Relaxed structures from a DFT study of one Hf atom on free-standing pristine monolayer 1T-HfSe2

They can include metastable forms and reference structures, such as a clean host or a free molecule. Learned potentials proposed many of the starting structures, and made any amorphous part.

A slab (Hf17Se32), relaxed in r2SCAN+rVV10:
49
Lattice="15.019 0 0 -7.5095 13.0068 0 0 0 17" pbc="T T F"
Se 4.71 2.721 6.521
Se 8.429 2.72 6.522
Se 6.57 5.941 6.52
Se 6.571 12.465 6.458
Se 0.923 2.694 6.591
Se 12.216 2.693 6.591
Se -0.94 5.958 6.582
Se 2.805 5.968 6.569
Se 10.334 5.968 6.569
Se -2.823 9.218 6.583
Se 0.941 9.217 6.582
Se 4.699 9.235 6.591
Se 8.437 9.237 6.593
Se -4.719 12.463 6.593
Se -0.941 12.455 6.57
Se 2.838 12.462 6.591
Hf 10.257 1.665 8.05
Hf 6.57 8.05 8.049
Hf 14.079 1.547 8.117
Hf 6.57 1.616 8.12
Hf 2.882 1.667 8.051
Hf 0.933 4.87 8.135
Hf 4.683 4.883 8.119
Hf 8.457 4.885 8.118
Hf 12.205 4.868 8.136
Hf -0.942 8.13 8.138
Hf 2.822 8.139 8.135
Hf 10.316 8.141 8.135
Hf -2.832 11.386 8.136
Hf 0.945 11.383 8.135
Hf 4.761 11.422 8.117
Hf 8.371 11.426 8.122
Se 4.705 0.556 9.677
Se 8.435 0.556 9.677
Se -0.94 3.75 9.686
Se 2.832 3.801 9.676
Se 6.57 3.795 9.659
Se 10.307 3.799 9.677
Se -2.821 7.045 9.689
Se 0.939 7.045 9.689
Se 4.696 7.029 9.676
Se 8.442 7.029 9.677
Se -4.733 10.32 9.688
Se -0.94 10.302 9.69
Se 2.853 10.32 9.686
Se 12.025 0.646 9.807
Se 1.117 0.651 9.811
Se 6.567 10.087 9.812
Hf 6.572 12.464 10.542

A slab (Hf17Se32), relaxed in r2SCAN+rVV10:
49
Lattice="15.019 0 0 -7.5095 13.0068 0 0 0 17" pbc="T T F"
Se 0.973 2.732 6.401
Se 12.165 2.732 6.401
Se 4.728 2.753 6.415
Se 8.41 2.752 6.415
Se 2.869 5.973 6.416
Se 10.269 5.973 6.415
Se -2.827 9.209 6.42
Se 0.946 9.209 6.42
Se 4.709 9.162 6.415
Se 8.428 9.162 6.415
Se 6.569 12.423 6.4
Se -0.941 12.476 6.42
Se -0.94 5.94 6.459
Se 6.569 5.963 6.474
Se -4.715 12.477 6.459
Se 2.833 12.477 6.46
Hf -0.94 1.627 7.805
Hf 2.912 1.687 7.922
Hf 10.225 1.687 7.922
Hf 1.038 4.934 7.922
Hf 12.099 4.933 7.922
Hf 4.694 11.266 7.922
Hf 8.442 11.266 7.922
Hf 6.569 1.61 8.013
Hf -4.679 8.14 8.012
Hf -0.941 8.136 7.976
Hf 2.799 8.139 8.013
Hf -2.813 11.38 7.976
Hf 0.93 11.378 7.976
Hf 4.722 4.896 8.062
Hf 8.416 4.897 8.061
Hf 6.569 8.094 8.062
Se -0.941 10.298 9.537
Se 1.044 0.481 9.613
Se 4.685 0.543 9.55
Se 8.453 0.544 9.55
Se 12.093 0.481 9.613
Se 2.796 3.784 9.554
Se 6.569 3.781 9.606
Se 10.342 3.784 9.553
Se -0.941 3.919 9.614
Se -2.815 7.041 9.55
Se 0.934 7.041 9.551
Se 4.68 7.053 9.606
Se 8.458 7.053 9.606
Se -4.699 10.303 9.55
Se 2.818 10.304 9.551
Se 6.569 10.319 9.554
Hf -0.94 1.627 10.599

A slab (Hf17Se32), relaxed in r2SCAN+rVV10:
49
Lattice="15.019 0 0 -7.5095 13.0068 0 0 0 17" pbc="T T F"
Se 4.745 2.767 6.41
Se 12.148 2.764 6.415
Se -0.951 6 6.416
Se 2.822 6.001 6.415
Se 6.587 5.956 6.411
Se 10.306 5.955 6.412
Se 8.445 9.217 6.399
Se 0.937 9.269 6.414
Se -4.661 12.532 6.398
Se 6.533 12.531 6.403
Se -0.903 12.551 6.408
Se 2.781 12.552 6.412
Se 0.935 2.731 6.46
Se 8.45 2.756 6.469
Se -2.838 9.269 6.455
Se 4.712 9.271 6.455
Hf -6.572 11.426 7.808
Hf 2.918 1.727 7.919
Hf 13.974 1.725 7.925
Hf 6.571 8.061 7.92
Hf 10.319 8.059 7.919
Hf -2.719 11.488 7.915
Hf 4.593 11.484 7.922
Hf -2.803 4.932 8.009
Hf 0.936 4.927 7.972
Hf 4.677 4.934 8.008
Hf -0.938 8.172 7.969
Hf 2.806 8.17 7.971
Hf 0.938 11.408 8.007
Hf 6.601 1.689 8.052
Hf 10.292 1.689 8.061
Hf 8.446 4.888 8.058
Se 4.678 0.578 9.547
Se 2.812 3.834 9.546
Se -2.821 7.097 9.546
Se 0.935 7.09 9.531
Se 4.693 7.096 9.546
Se -0.947 10.343 9.544
Se 2.818 10.341 9.546
Se 8.445 0.574 9.601
Se 12.219 0.576 9.555
Se 0.939 0.71 9.616
Se -0.938 3.835 9.55
Se 6.558 3.845 9.6
Se 10.334 3.846 9.603
Se 8.446 7.113 9.551
Se -4.587 10.282 9.61
Se 6.463 10.28 9.614
Hf -6.571 11.425 10.602

A slab (Hf17Se32, net moment 2 μB), relaxed in r2SCAN+rVV10:
49
Lattice="15.019 0 0 -7.5095 13.0068 0 0 0 17" pbc="T T F"
Se 4.706 2.719 6.678
Se 8.431 2.719 6.677
Se 6.569 5.944 6.676
Se 0.917 2.752 6.794
Se 12.221 2.753 6.792
Se -0.94 5.953 6.795
Se 2.794 5.974 6.765
Se 10.344 5.974 6.765
Se -2.827 9.219 6.795
Se 0.945 9.219 6.794
Se 4.645 9.21 6.792
Se 8.493 9.21 6.791
Se -4.669 12.428 6.794
Se -0.941 12.443 6.765
Se 2.787 12.428 6.791
Se 6.569 12.466 7.52
Hf 6.569 1.642 8.278
Hf 2.893 1.672 8.285
Hf 10.245 1.673 8.284
Hf 4.705 4.871 8.278
Hf 8.433 4.871 8.277
Hf 6.571 8.039 8.283
Hf -0.939 8.13 8.297
Hf -0.942 1.916 8.428
Hf 0.978 4.915 8.358
Hf 12.159 4.915 8.358
Hf 2.805 8.076 8.357
Hf 10.336 8.076 8.357
Hf -6.324 11.236 8.427
Hf 4.441 11.238 8.424
Hf -2.767 11.399 8.358
Hf 0.884 11.4 8.357
Se 6.569 3.795 9.835
Se 4.739 0.575 9.88
Se 8.399 0.575 9.879
Se 2.866 3.82 9.88
Se 10.272 3.82 9.879
Se 4.696 6.989 9.879
Se 8.442 6.989 9.879
Se -2.799 7.058 9.919
Se 0.918 7.058 9.919
Se -0.94 10.276 9.919
Se 1.189 0.689 10.011
Se 11.949 0.689 10.009
Se -0.941 3.905 10.035
Se 6.569 10.006 10.008
Se -4.601 10.243 10.035
Se 2.721 10.244 10.033
Hf 6.569 12.465 10.324

A slab (Hf17Se32, net moment 2 μB), relaxed in r2SCAN+rVV10:
49
Lattice="15.019 0 0 -7.5095 13.0068 0 0 0 17" pbc="T T F"
Se 6.216 12.753 6.26
Se 11.632 3.092 6.365
Se 2.54 12.564 6.596
Se 4.747 9.118 6.718
Se 0.924 9.171 6.831
Se 8.191 2.809 6.901
Se -0.889 5.899 6.863
Se 10.125 6.083 6.883
Se 2.81 5.831 6.963
Se 6.474 5.959 6.982
Se -1.121 12.468 7.049
Se -2.809 9.238 7.068
Se 4.566 2.591 7.242
Se 8.605 9.295 7.179
Se 1.106 2.39 7.253
Se -4.895 12.333 7.56
Hf 13.581 2.264 7.694
Hf 4.556 11.495 7.859
Hf 10.193 1.745 8.201
Hf 12.057 5.04 8.34
Hf 2.837 8.148 8.347
Hf 0.94 11.385 8.348
Hf 6.581 8.134 8.432
Hf -0.002 0.001 8.5
Hf 8.4 4.925 8.54
Hf -0.895 8.085 8.458
Hf 6.566 1.625 8.65
Hf 0.924 4.875 8.567
Hf 4.668 4.862 8.651
Hf -4.552 7.969 8.66
Hf -2.688 11.265 8.797
Hf 2.949 1.515 9.14
Hf -6.076 10.745 9.305
Se 12.399 0.676 9.439
Se 6.399 10.619 9.746
Se -1.1 3.714 9.82
Se 2.939 10.418 9.756
Se 8.626 0.542 9.949
Se 10.314 3.772 9.93
Se 1.031 7.051 10.016
Se 4.695 7.179 10.035
Se -2.619 6.927 10.115
Se 8.394 7.11 10.136
Se -0.685 10.201 10.097
Se 6.581 3.838 10.167
Se 2.758 3.892 10.281
Se 4.965 0.446 10.402
Se -4.127 9.918 10.634
Se 1.291 0.255 10.74

A slab (Hf17Se32, net moment 2 μB), relaxed in r2SCAN+rVV10:
49
Lattice="15.019 0 0 -7.5095 13.0068 0 0 0 17" pbc="T T F"
Se 6.923 12.752 6.261
Se 1.508 3.092 6.369
Se -4.42 12.563 6.601
Se 8.391 9.117 6.721
Se -2.805 9.17 6.837
Se 4.948 2.807 6.905
Se -0.992 5.896 6.87
Se 3.013 6.083 6.885
Se 10.328 5.83 6.969
Se 6.664 5.958 6.986
Se 0.927 9.236 7.074
Se -0.762 12.467 7.053
Se 8.571 2.591 7.248
Se 4.532 9.296 7.184
Se 12.032 2.39 7.257
Se 3.011 12.335 7.561
Hf -0.444 2.271 7.699
Hf -6.439 11.494 7.862
Hf 2.942 1.744 8.204
Hf 1.084 5.037 8.346
Hf 6.556 8.135 8.436
Hf 10.3 8.148 8.352
Hf -2.823 11.384 8.354
Hf 13.142 0.007 8.498
Hf 4.737 4.923 8.543
Hf -0.987 8.082 8.464
Hf -2.808 4.875 8.575
Hf 6.57 1.623 8.655
Hf 8.467 4.863 8.655
Hf 2.674 7.965 8.665
Hf 0.805 11.263 8.8
Hf 10.187 1.514 9.143
Hf 4.194 10.751 9.306
Se 0.736 0.677 9.44
Se 6.738 10.619 9.749
Se -0.781 3.716 9.829
Se -4.822 10.418 9.762
Se 2.825 3.77 9.936
Se 4.511 0.541 9.953
Se -2.913 7.051 10.022
Se 8.442 7.179 10.04
Se 0.74 6.928 10.119
Se 4.745 7.108 10.14
Se -1.195 10.2 10.103
Se 6.556 3.838 10.173
Se 10.379 3.89 10.286
Se 8.173 0.445 10.406
Se 2.249 9.918 10.637
Se 11.848 0.253 10.739

A slab (Hf17Se32, net moment 2 μB), relaxed in r2SCAN+rVV10:
49
Lattice="15.019 0 0 -7.5095 13.0068 0 0 0 17" pbc="T T F"
Hf 12.201 0.543 6.676
Se 1.032 2.766 6.966
Se 8.351 2.766 6.966
Se 12.201 3.003 6.989
Se 4.692 9.105 6.966
Se 2.56 12.32 6.989
Se 6.822 12.319 6.989
Se 4.692 2.733 7.082
Se -0.944 6.02 7.121
Se 2.834 5.951 7.082
Se 6.55 5.952 7.082
Se 10.328 6.02 7.121
Se 0.885 9.189 7.122
Se 8.499 9.189 7.121
Se -4.647 12.434 7.121
Se -0.989 12.434 7.122
Se -2.818 9.214 7.166
Hf 2.866 1.609 8.644
Hf 6.516 1.611 8.644
Hf -0.69 1.772 8.574
Hf 10.073 1.772 8.574
Hf 0.948 4.933 8.644
Hf 8.435 4.933 8.644
Hf 2.772 8.094 8.644
Hf 6.61 8.092 8.644
Hf 4.693 11.092 8.575
Hf 4.691 4.878 8.704
Hf -2.818 4.97 8.716
Hf -4.683 8.138 8.723
Hf -0.953 8.138 8.723
Hf -6.494 11.336 8.716
Hf 0.858 11.338 8.716
Hf -2.818 11.367 8.724
Se 12.201 0.543 9.477
Se 0.963 0.582 10.208
Se 4.691 0.566 10.236
Se 8.42 0.581 10.209
Se -0.894 3.799 10.208
Se 2.806 3.79 10.207
Se 6.577 3.79 10.207
Se 10.277 3.799 10.208
Se 0.957 7.035 10.236
Se 8.426 7.035 10.236
Se 4.692 7.056 10.207
Se 2.835 10.256 10.208
Se 6.55 10.256 10.209
Se -2.818 7.063 10.323
Se -4.681 10.289 10.323
Se -0.955 10.29 10.324

A slab (Hf17Se32), relaxed in r2SCAN+rVV10:
49
Lattice="15.019 0 0 -7.5095 13.0068 0 0 0 17" pbc="T T F"
Se 2.351 12.648 6.51
Se 7.031 12.648 6.509
Se 12.201 2.676 6.758
Se 1.094 2.806 6.848
Se 8.289 2.806 6.848
Se -0.89 5.981 6.848
Se 10.273 5.981 6.848
Se -2.818 9.23 6.881
Se 4.691 2.802 7.025
Se 1.029 9.214 7.03
Se 8.354 9.214 7.029
Se -4.635 12.511 6.95
Se -1.001 12.511 6.95
Se 2.873 6.058 7.055
Se 6.51 6.057 7.055
Hf 4.691 12.066 7.207
Se 4.691 9.493 7.475
Hf -0.787 1.738 8.253
Hf 10.169 1.739 8.253
Hf 12.201 4.854 8.32
Hf -4.642 8.1 8.426
Hf -0.995 8.1 8.426
Hf 0.936 4.893 8.5
Hf 8.446 4.893 8.5
Hf -6.435 11.397 8.5
Hf -2.818 11.397 8.5
Hf 0.799 11.397 8.5
Hf 2.868 1.687 8.574
Hf 6.515 1.687 8.574
Hf 4.691 4.932 8.68
Hf 2.66 8.048 8.748
Hf 6.723 8.048 8.747
Se 12.201 0.293 9.525
Hf 4.691 10.727 9.793
Se -1 3.729 9.945
Se 10.382 3.73 9.945
Se 0.844 0.573 9.971
Se 8.538 0.573 9.971
Se -2.818 6.985 9.974
Se -4.635 10.283 10.049
Se -1.001 10.283 10.049
Se 4.691 0.556 10.119
Se 2.763 3.806 10.152
Se 6.619 3.806 10.152
Se 0.779 6.98 10.152
Se 8.604 6.98 10.151
Se 4.692 7.111 10.242
Se 2.351 10.146 10.491
Se 7.032 10.146 10.49

A slab (Hf17Se32), relaxed in r2SCAN+rVV10:
49
Lattice="15.019 0 0 -7.5095 13.0068 0 0 0 17" pbc="T T F"
Hf 4.692 11.381 6.4
Se 0.933 2.705 7.45
Se 8.45 2.705 7.449
Se 12.201 2.69 7.447
Se -0.929 5.956 7.394
Se 2.817 5.967 7.449
Se 6.566 5.968 7.45
Se 10.312 5.956 7.394
Se 4.693 9.089 7.386
Se -2.818 9.227 7.393
Se 0.954 9.225 7.445
Se 8.428 9.224 7.446
Se -4.702 12.466 7.449
Se -0.935 12.466 7.449
Se 2.707 12.527 7.386
Se 6.677 12.527 7.386
Se 4.691 2.711 7.463
Hf -2.819 4.915 8.938
Hf -4.663 8.114 8.938
Hf -0.972 8.113 8.938
Hf 2.818 1.629 9.025
Hf 6.565 1.631 9.024
Hf 0.952 4.871 8.987
Hf 4.69 4.87 9.024
Hf 8.431 4.871 8.986
Hf -2.818 11.403 8.988
Hf -0.944 1.743 9.078
Hf 10.327 1.743 9.078
Hf 2.713 8.075 9.077
Hf 6.671 8.074 9.079
Hf -6.476 11.32 9.077
Hf 0.837 11.32 9.077
Hf 4.693 11.381 9.193
Se 0.917 0.532 10.54
Se 8.465 0.532 10.54
Se -2.818 7.047 10.526
Se 4.691 7.069 10.54
Se 4.692 0.532 10.58
Se 12.201 0.584 10.599
Se -0.958 3.847 10.585
Se 2.805 3.8 10.581
Se 6.578 3.799 10.58
Se 10.342 3.848 10.585
Se 0.883 7.036 10.584
Se 8.501 7.035 10.585
Se -4.66 10.256 10.585
Se -0.977 10.256 10.585
Se 2.778 10.277 10.598
Se 6.606 10.276 10.6

A slab (Hf17Se32), relaxed in r2SCAN+rVV10:
49
Lattice="15.019 0 0 -7.5095 13.0068 0 0 0 17" pbc="T T F"
Hf 12.2 0.543 6.457
Se 12.203 2.919 7.191
Se 2.633 12.361 7.191
Se 6.749 12.364 7.191
Se 0.9 2.69 7.314
Se 4.692 2.708 7.309
Se 8.484 2.689 7.312
Se -0.944 5.981 7.324
Se 2.812 5.965 7.309
Se 6.572 5.965 7.309
Se 10.329 5.98 7.323
Se -2.817 9.215 7.345
Se 0.919 9.21 7.325
Se 8.464 9.211 7.324
Se 4.692 9.257 7.313
Se -4.682 12.454 7.325
Se -0.954 12.453 7.325
Hf 2.801 1.625 8.865
Hf 6.583 1.627 8.865
Hf 10.4 1.584 8.879
Hf 14.007 1.587 8.882
Hf 0.931 4.873 8.865
Hf 4.691 4.877 8.857
Hf 8.455 4.869 8.864
Hf -0.931 8.124 8.882
Hf 2.821 8.144 8.865
Hf 6.564 8.139 8.865
Hf 10.314 8.124 8.881
Hf -2.819 11.398 8.883
Hf 4.693 11.468 8.881
Hf -2.818 4.956 8.951
Hf -6.506 11.341 8.952
Hf 0.868 11.343 8.954
Se 0.913 0.548 10.408
Se 8.472 0.548 10.408
Se 4.692 0.556 10.431
Se -0.948 3.773 10.408
Se 2.812 3.794 10.417
Se 6.573 3.792 10.416
Se 10.333 3.772 10.408
Se 0.948 7.041 10.431
Se 8.436 7.04 10.43
Se 4.692 7.051 10.416
Se 2.83 10.318 10.408
Se 6.554 10.318 10.408
Se 12.201 0.543 10.543
Se -2.818 7.066 10.48
Se -4.678 10.288 10.481
Se -0.958 10.288 10.481
